Relaxed structures: amorphous Ga95Ge5 oxide

A learned potential made each cell by melting and quenching, and DFT then relaxed it at 0 K.

A cell of the glass, with its volume free (Ga38Ge2O61), relaxed in r2SCAN+rVV10:
101
Lattice="10.6025 0 0 0 10.6025 0 0 0 10.6025" pbc="T T T"
Ga 8.606 5.053 0.32
O 8.116 0.387 0.637
Ga 2.288 6.864 0.568
O 8.179 3.389 0.813
O 3.88 5.968 0.814
O 6.183 7.909 0.804
Ge 7.966 7.85 0.77
Ga 4.811 9.078 1.233
O 1.452 3.384 1.251
O 2.571 0.573 1.546
Ga 3.035 2.359 1.49
Ga 6.252 3.229 1.534
O 6.102 5.079 1.585
O 8.652 6.416 1.599
Ga 9.948 10.383 1.56
O 0.869 6.395 1.726
O 3.232 8.369 1.875
O 8.65 9.003 2.06
O 4.435 3.166 2.324
Ga 7.381 0.377 2.355
Ga 4.29 5.074 2.403
O 5.529 10.273 2.398
Ga 0.911 4.44 2.666
O 0.687 9.339 2.666
O 9.406 0.996 2.821
Ga 2.468 9.812 2.826
O 6.887 2.137 2.906
O 9.622 4.431 2.961
O 2.54 5.06 3.154
Ga 0.771 7.53 3.183
Ga 8.596 5.97 3.446
Ga 9.535 2.64 3.607
O 7.222 7.52 3.818
O 0.696 2.95 4.116
O 4.689 5.892 4.072
O 9.794 7.259 4.136
Ga 8.585 8.823 4.06
O 7.352 10.249 4.122
Ga 5.379 9.859 4.261
O 3.414 9.882 4.36
O 2.039 7.304 4.548
O 7.345 5.212 4.573
Ga 6.608 1.967 4.713
Ga 2.953 5.657 4.88
Ge 6.05 6.687 4.869
O 8.434 2.292 5.13
O 5.121 8.227 5.246
O 9.695 9.688 5.337
O 5.446 0.726 5.428
O 2.898 3.958 5.49
Ga 3.177 8.413 5.633
O 5.797 3.294 5.729
Ga 1.295 2.97 5.894
Ga 9.177 0.795 6.027
Ga 7.08 4.479 6.242
O 2.678 1.678 6.264
Ga 4.089 2.897 6.523
O 1.699 9.256 6.46
O 5.965 5.999 6.581
Ga 10.531 8.664 6.643
O 0.017 1.681 6.798
O 3.086 6.539 6.77
O 7.743 0.194 7.009
O 0.608 4.472 6.994
Ga 2.581 0.132 7.155
Ga 5.861 0.317 7.255
O 8.427 7.782 7.255
O 4.164 9.711 7.259
O 8.403 4.66 7.428
Ga 1.54 5.912 7.784
O 5.047 1.828 7.884
Ga 4.58 5.689 7.874
O 0.294 7.334 7.947
O 3.665 4.054 7.971
O 10.031 9.876 8.135
Ga 9.886 3.709 8.225
Ga 8.11 9.349 8.21
Ga 8.604 6.319 8.362
O 6.372 9.693 8.71
O 1.905 0.403 8.816
Ga 0.106 1.094 8.763
O 8.945 2.039 8.805
Ga 4.734 8.874 8.832
O 4.696 7.102 9.094
O 0.671 2.849 9.164
O 5.714 4.715 9.217
Ga 4.883 3.036 9.292
O 9.75 5.208 9.472
Ga 0.098 8.682 9.484
O 1.948 5.622 9.595
Ga 1.904 3.831 10.027
O 7.519 6.388 9.981
O 8.901 8.497 9.98
O 1.742 8.391 10.207
Ga 7.882 1.921 10.272
O 3.361 2.718 10.297
O 4.109 9.822 10.28
Ga 5.614 6.073 10.546
Ga 2.269 10.257 10.476
O 6.048 2.205 10.555
O 0.255 10.509 10.57

A cell of the glass, with its volume free (Ga38Ge2O61), relaxed in r2SCAN+rVV10:
101
Lattice="10.6772 0 0 0 10.6772 0 0 0 10.6772" pbc="T T T"
O 9.771 5.894 0.099
O 7.372 7.489 0.066
O 7.059 4.217 0.19
Ga 5.613 1.032 0.261
O 2.305 5.957 0.498
Ga 2.896 1.861 0.604
O 5.122 5.878 0.58
O 4.634 2.629 0.727
Ga 3.714 7.193 0.664
O 9.482 3.225 0.853
O 0.334 0.236 0.982
Ga 6.523 8.798 1.013
O 2.453 8.741 1.238
Ga 0.019 2.008 1.438
O 1.618 3.001 1.387
Ga 5.393 4.244 1.445
O 9.976 8.229 1.528
O 4.854 8.378 1.611
Ga 9.534 4.879 1.713
Ga 3.819 9.98 1.718
Ga 2.034 4.724 1.826
Ga 0.787 9.259 1.758
O 5.521 0.252 2.068
O 2.827 0.808 2.27
O 8.279 6.06 2.311
O 7.651 9.236 2.409
O 3.657 4.502 2.638
O 0.479 5.247 2.64
Ga 8.666 7.762 2.929
O 7.864 1.55 3.133
Ga 6.92 0.037 3.302
O 0.022 1.885 3.339
O 6.132 4.387 3.311
O 0.983 9.8 3.535
Ga 1.602 0.871 3.633
O 9.003 3.999 3.556
O 2.016 7.219 3.873
Ga 7.666 5.3 3.964
Ge 9.094 2.312 4.102
Ga 4.57 4.817 4.194
Ga 0.537 6.151 4.243
O 9.988 7.537 4.247
O 7.377 7.197 4.267
O 4.661 6.688 4.378
Ga 5.938 8.075 4.885
Ga 10.535 9.165 4.866
Ge 3.228 7.561 5.012
O 4.112 9.119 4.971
O 6.62 9.868 4.964
O 9.35 10.543 4.98
O 2.22 1.07 5.311
O 8.947 2.363 5.828
O 3.988 4.182 5.85
O 0.765 5.337 5.815
O 8.14 5.339 5.881
O 5.066 1.164 6.18
Ga 8.081 10.032 6.178
O 0.825 9.219 6.453
Ga 4.385 10.168 6.497
Ga 2.286 4.844 6.605
Ga 1.249 0.337 6.749
Ga 3.439 2.079 6.66
O 3.128 7.082 6.677
O 6.127 7.599 6.679
Ga 8.303 3.747 6.819
O 8.93 8.43 6.824
Ga 7.83 6.881 6.929
O 1.864 3.027 6.963
O 6.531 3.457 7.204
O 2.939 0.26 7.556
O 7.382 0.26 7.617
Ga 6.09 1.735 7.756
Ga 4.89 4.312 7.838
O 0.079 1.123 7.904
Ga 4.598 7.355 7.919
Ga 10.605 8.538 8.01
O 4.685 9.25 8.073
O 3.162 5.124 8.22
O 4.383 2.57 8.264
Ga 0.926 2.756 8.52
O 9.095 3.628 8.528
O 5.618 5.874 8.527
O 8.26 6.239 8.621
O 0.415 6.852 8.573
Ga 9.883 5.335 9.009
O 0.828 4.437 9.214
O 1.247 9.517 9.164
Ga 3.131 9.687 9.152
Ga 1.979 6.038 9.337
Ga 8.01 10.574 9.349
O 9.367 9.159 9.414
O 3.376 7.645 9.483
O 6.714 1.81 9.6
Ga 0.249 0.329 9.741
O 1.662 1.675 9.853
O 9.188 1.148 10.018
Ga 8.242 2.875 10.1
Ga 6.707 5.874 10.066
O 6.601 10.121 10.433
O 3.863 0.142 10.57
Ga 9.224 7.658 10.595

A cell of the glass, with its volume free (Ga38Ge2O61), relaxed in r2SCAN+rVV10:
101
Lattice="10.5696 0 0 0 10.5696 0 0 0 10.5696" pbc="T T T"
Ga 2.359 3.175 0.103
O 2.145 10.246 0.104
O 2.168 5.022 0.298
O 7.005 3.07 0.422
Ga 9.255 0.44 0.498
Ga 6.101 1.334 0.464
Ga 5.332 8.494 0.672
O 6.475 5.994 0.871
O 4.956 10.28 0.879
Ga 3.91 5.646 0.955
O 9.719 2.165 1.23
O 7.552 0.447 1.299
Ga 3.404 0.662 1.304
O 3.852 7.474 1.292
O 4.797 2.048 1.629
O 2.128 2.071 1.642
Ga 8.334 3.296 1.643
Ga 0.07 6.271 1.6
O 1.047 8.06 1.753
O 9.347 4.79 2.126
Ga 7.473 6.826 2.13
O 6.495 8.421 2.08
O 10.378 10.414 2.09
O 9.216 7.396 2.159
Ga 0.497 1.547 2.367
Ga 2.714 8.324 2.521
O 4.047 4.813 2.606
Ga 5.181 3.346 2.818
Ga 6.907 10.107 2.771
O 1.224 5.43 2.862
O 3.044 10.116 2.853
Ga 9.916 8.866 3.03
O 7.068 3.447 3.108
Ga 10.552 4.358 3.596
O 0.245 2.564 3.841
O 7.044 6.244 3.844
O 8.271 9.491 3.796
O 5.843 0.525 3.891
Ga 2.914 5.497 4.019
O 2.509 7.37 4.029
Ga 4.201 10.4 4.314
O 4.794 2.744 4.521
Ga 7.637 4.631 4.475
O 4.754 8.706 4.74
O 10.159 8.483 4.868
O 8.187 1.431 4.955
O 9.374 4.338 5.029
Ga 5.917 7.172 5.021
O 2.281 4.09 5.121
Ga 6.417 1.956 5.186
O 4.387 6.06 5.179
O 10.492 0.511 5.407
O 2.95 0.8 5.36
Ga 8.842 10.206 5.39
Ga 9.768 2.371 5.491
Ga 3.291 2.641 5.552
Ga 3.431 7.688 5.68
O 1.125 6.17 5.805
O 6.755 3.836 5.858
Ge 0.492 7.723 6.135
Ga 1.474 0.087 6.277
O 1.932 8.815 6.305
O 7.032 7.549 6.366
O 5.985 1.1 6.813
O 0.571 2.85 6.762
Ga 1.279 4.596 6.803
O 8.361 10.06 7.21
O 8.623 2.526 7.344
O 3.709 2.723 7.35
O 4.295 7.708 7.297
Ga 7.307 3.969 7.609
O 10.239 7.782 7.674
O 0.819 0.405 7.971
Ga 7.584 1.017 8.023
O 2.711 5.143 7.988
Ga 6.23 7.35 7.999
O 5.96 5.503 8.117
O 3.613 0.009 8.163
Ge 4.83 1.514 8.234
Ga 4.393 4.439 8.237
Ga 10.293 2.091 8.349
O 0.191 5.177 8.271
O 5.854 3.114 8.521
Ga 9.079 8.965 8.509
Ga 3.682 8.742 8.642
Ga 9.313 6.17 8.933
O 7.977 7.528 8.979
O 8.177 4.699 9.128
Ga 2.155 0.826 9.195
O 6.152 0.711 9.264
Ga 1.585 5.981 9.296
O 8.955 1.143 9.36
O 2.179 7.829 9.376
O 5.322 8.248 9.456
O 1.069 2.413 9.594
O 3.621 1.922 9.86
Ga 6.514 4.682 10.123
O 9.884 9.419 10.139
O 4.601 4.638 10.176
O 10.568 6.63 10.342
Ga 0.991 8.734 10.552

A cell of the glass, with its volume free (Ga38Ge2O61), relaxed in r2SCAN+rVV10:
101
Lattice="10.6682 0 0 0 10.6682 0 0 0 10.6682" pbc="T T T"
O 9.064 7.535 0.122
O 9.296 10.207 0.135
O 6.605 1.009 0.305
O 8.501 4.592 0.304
Ga 1.996 5.404 0.33
Ga 2.544 10.085 0.265
Ga 4.298 3.643 0.421
Ga 9.955 5.881 0.546
Ga 10.518 8.733 0.515
O 6.855 8.912 0.763
Ga 10.199 0.883 0.953
O 0.879 7.045 1.049
Ga 5.1 9.148 1.128
O 0.637 4.501 1.24
O 1.014 10.39 1.306
O 3.514 5.105 1.477
O 6.797 6.009 1.633
Ga 8.072 7.718 1.745
O 3.809 10.311 1.788
Ga 6.448 1.702 1.98
O 4.936 2.804 1.955
Ga 4.917 6.263 1.96
Ga 8.045 4.744 2.326
O 9.332 6.151 2.349
O 7.883 2.871 2.517
O 9.899 8.763 2.503
O 4.772 7.986 2.605
O 10.282 1.204 2.752
Ga 1.054 4.158 2.977
Ga 0.454 7.217 2.992
O 6.656 0.37 3.191
O 1.745 8.55 3.201
O 2.374 2.957 3.276
Ga 0.712 10.191 3.256
Ga 4.115 3.598 3.447
Ga 3.399 9.337 3.437
O 7.558 8.126 3.498
Ga 9.291 2.418 3.683
O 4.872 5.28 3.702
O 1.57 5.791 3.763
O 10.134 4.033 3.93
O 2.314 0.11 4.11
O 7.686 5.041 4.188
Ga 9.087 8.704 4.455
Ga 6.183 8.505 4.622
O 4.505 2.289 4.691
O 10.067 7.13 4.709
Ga 2.645 1.724 4.805
Ga 7.19 0.717 4.851
O 4.555 9.26 4.942
O 10.324 10.02 4.851
Ga 9.339 5.454 4.987
Ga 6.113 5.369 5.059
O 8.79 1.631 5.256
Ge 2.229 5.864 5.436
O 0.856 2.151 5.492
O 7.483 9.615 5.603
O 3.034 4.31 5.681
O 2.762 7.441 5.703
O 6.356 7.045 5.851
Ga 10.331 0.807 6.029
O 6.33 1.234 6.328
Ga 4.992 2.531 6.535
O 6.013 4.148 6.463
Ga 3.77 8.692 6.642
Ga 1.604 3.398 6.722
O 9.064 5.016 6.699
O 1.01 5.309 6.657
O 3.066 1.935 6.801
O 2.401 9.777 7.411
Ga 6.686 10.325 7.374
Ga 7.577 4.421 7.465
O 0.12 7.874 7.608
O 4.85 10.009 7.555
O 10.459 0.116 7.704
Ga 6.419 7.318 7.758
O 4.548 7.355 7.798
Ga 3.649 0.64 8.099
Ge 0.793 9.402 8.071
O 0.646 3.02 8.246
Ga 0.706 6.281 8.217
O 4.984 2.053 8.427
O 7.203 8.8 8.434
O 7.07 5.833 8.601
O 7.526 0.584 8.715
O 8.081 3.125 8.659
Ga 6.591 2.094 9.413
Ga 9.686 3.579 9.45
O 2.28 6.338 9.375
O 10.489 5.282 9.472
Ga 3.888 7.254 9.492
O 2.666 0.857 9.707
Ga 1.571 2.34 9.675
O 1.121 9.17 9.807
Ga 7.606 9.983 10.07
O 2.702 3.671 10.213
O 5.921 3.746 10.274
O 3.896 8.901 10.342
Ga 6.773 5.406 10.391
O 10.558 2.274 10.522
O 5.12 6.459 10.599

A cell of the glass, with its volume free (Ga38Ge2O61), relaxed in r2SCAN+rVV10:
101
Lattice="10.6664 0 0 0 10.6664 0 0 0 10.6664" pbc="T T T"
Ga 2.794 9.665 0.132
O 6.745 8.908 0.354
O 7.864 3.514 0.462
Ga 7.424 10.597 0.47
O 10.46 4.33 0.743
O 1.06 9.959 0.678
Ga 0.678 1.184 0.815
Ga 1.069 5.698 0.787
O 4.048 8.418 0.768
Ga 4.506 1.538 1.102
O 6.701 6.478 1.114
Ga 10.269 8.785 1.182
O 9.13 10.428 1.151
O 2.41 1.494 1.444
O 6.245 0.772 1.566
Ga 7.016 4.715 1.602
O 2.477 4.86 1.685
Ga 5.681 8.209 1.741
Ga 4.164 5.663 1.798
O 0.398 7.108 1.764
O 10.269 1.863 2.216
O 5.321 4.282 2.341
Ga 9.893 3.674 2.43
O 4.665 7.08 2.804
O 8.315 4.461 2.873
O 4.455 1.522 2.982
Ga 9.472 0.233 3.058
O 10.243 9.158 3.09
Ga 2.679 1.13 3.273
O 6.083 9.085 3.335
Ga 5.974 0.3 3.4
O 0.321 4.863 3.424
Ga 2.063 4.33 3.483
Ga 10.585 6.755 3.524
O 7.822 0.682 3.836
O 2.523 10.133 4.008
O 1.867 2.599 4.107
O 3.415 5.324 4.18
Ga 5.128 4.329 4.266
O 8.943 6.611 4.314
Ga 5.622 7.557 4.478
O 10.648 0.503 4.6
Ga 7.909 4.939 4.643
O 6.218 5.81 4.579
O 1.244 7.498 4.57
O 6.732 3.327 4.718
Ga 0.754 9.396 4.706
Ga 8.006 2.051 5.031
O 9.515 3.057 4.967
O 5.084 0.289 5.139
Ga 0.416 2.158 5.24
Ga 2.595 6.577 5.494
O 4.045 7.869 5.458
Ga 3.702 9.715 5.523
O 4.3 3.229 5.554
O 9.806 8.91 5.846
O 6.842 8.089 5.94
Ga 8.564 7.301 5.979
Ga 5.339 1.821 6.184
O 1.945 4.89 6.266
O 8.181 5.391 6.436
O 1.986 9.669 6.374
O 7.135 1.548 6.608
Ga 2.922 3.336 6.818
O 1.351 2.243 6.852
O 1.997 7.128 7.295
Ga 6.291 8.822 7.534
O 4.723 9.812 7.467
O 9.852 0.529 7.617
Ge 9.547 9.302 7.553
O 4.216 1.954 7.676
O 9.061 7.523 7.788
Ge 1.856 8.813 7.922
Ga 7.703 4.743 8.027
O 7.851 9.797 8.008
Ga 8.113 1.087 8.09
Ga 1.513 5.443 8.091
Ga 0.768 1.242 8.295
O 10.44 4.824 8.474
Ga 3.976 0.416 8.6
O 8.429 3.008 8.578
O 6.03 4.093 8.595
O 2.861 4.171 8.553
O 0.261 8.969 8.635
O 2.125 0.105 8.736
O 6.015 7.516 8.881
Ga 9.948 6.64 9.21
O 3.002 8.54 9.241
Ga 4.396 4.273 9.501
O 8.243 5.719 9.508
O 7.078 1.008 9.637
Ga 9.725 3.652 9.833
O 1.149 6.452 9.783
Ga 4.43 7.522 9.832
O 0.166 2.023 9.884
Ga 6.73 2.818 9.893
Ga 7.478 7.297 10.287
O 4.146 0.247 10.424
O 4.228 5.812 10.519
O 9.284 7.854 10.528
O 4.958 2.906 10.612

A cell of the glass, with its volume free (Ga38Ge2O61), relaxed in r2SCAN+rVV10:
101
Lattice="10.6253 0 0 0 10.6253 0 0 0 10.6253" pbc="T T T"
O 4.12 8.231 0.155
Ga 0.754 5.812 0.251
Ga 5.169 9.772 0.337
O 2.743 5.701 0.456
Ga 4.367 4.84 0.564
Ga 8.372 8.74 0.568
O 1.462 10.285 0.739
O 1.923 2.469 0.801
Ga 8.083 3.166 0.816
O 7.396 7.217 0.848
O 9.274 1.833 0.977
O 6.416 2.258 1.013
O 1.149 7.565 0.981
Ga 2.97 7.276 1.514
O 7.962 4.681 1.881
O 0.281 4.909 1.852
O 4.115 3.452 1.986
O 5.215 5.753 1.959
O 9.25 9.525 2.039
O 5.458 10.394 2.058
Ga 9.384 0.766 2.409
Ge 2.704 2.427 2.352
Ga 6.191 1.344 2.617
Ga 6.975 6.478 2.555
Ga 1.782 10.126 2.646
O 3.252 8.793 2.693
O 3.067 0.831 2.934
Ga 9.397 5.105 3.082
O 2.642 6.364 3.164
O 8.867 6.902 3.179
O 6.493 8.211 3.156
Ga 5.146 4.371 3.339
Ga 1.463 5.008 3.267
O 0.374 0.748 3.388
O 7.878 1.14 3.443
Ga 4.911 9.142 3.389
Ga 9.82 8.423 3.52
O 2.004 3.313 3.727
O 1.002 8.739 3.801
O 5.865 2.682 3.867
O 6.533 5.424 4.108
O 9.024 3.769 4.385
O 0.186 5.477 4.49
Ga 2.455 7.626 4.505
Ga 7.624 2.643 4.626
Ga 7.18 8.921 4.745
O 4.106 4.824 4.87
O 8.924 9.4 4.897
O 5.663 10.059 4.88
O 4.294 7.792 5.025
Ga 0.762 1.254 5.128
Ga 5.454 6.205 5.41
O 2.496 1.787 5.725
Ga 3.088 3.56 5.736
Ga 10.278 4.266 5.843
O 6.833 7.498 5.812
O 10.391 2.385 6.214
O 1.818 7.23 6.218
O 7.393 2.181 6.333
Ga 4.659 9.37 6.334
O 2.824 9.705 6.286
O 0.407 10.505 6.399
O 1.61 4.308 6.549
Ga 9.252 9.756 6.774
Ga 1.304 8.854 7.03
Ga 5.813 2.001 7.104
O 4.721 0.526 7.198
Ga 2.91 0.733 7.169
O 4.485 3.373 7.195
O 5.866 5.71 7.196
O 9.601 5.184 7.33
O 10.166 8.223 7.283
O 7.423 9.5 7.382
Ga 1.742 5.846 7.459
Ga 6.686 7.633 7.619
O 4.985 8.406 7.942
Ga 10.615 1.648 7.97
O 9.286 0.389 8.264
O 3.43 5.962 8.294
Ge 4.849 4.827 8.359
O 1.771 1.054 8.582
Ga 9.735 7.015 8.634
Ga 7.548 0.09 8.8
O 6.517 1.618 8.833
O 7.863 6.97 8.782
O 2.085 8.795 8.831
Ga 9.362 4.239 8.9
O 0.916 6.409 8.981
Ga 3.651 7.703 9.04
O 10.55 2.966 9.177
O 4.384 3.571 9.738
O 7.693 3.996 9.775
O 5.533 5.741 9.829
O 9.741 8.587 9.945
Ga 5.348 2.065 10.164
O 9.562 5.688 10.169
Ga 7.437 5.848 10.234
O 4.158 0.625 10.314
Ga 0.895 8.849 10.322
Ga 2.27 1.042 10.375
O 6.99 9.817 10.363
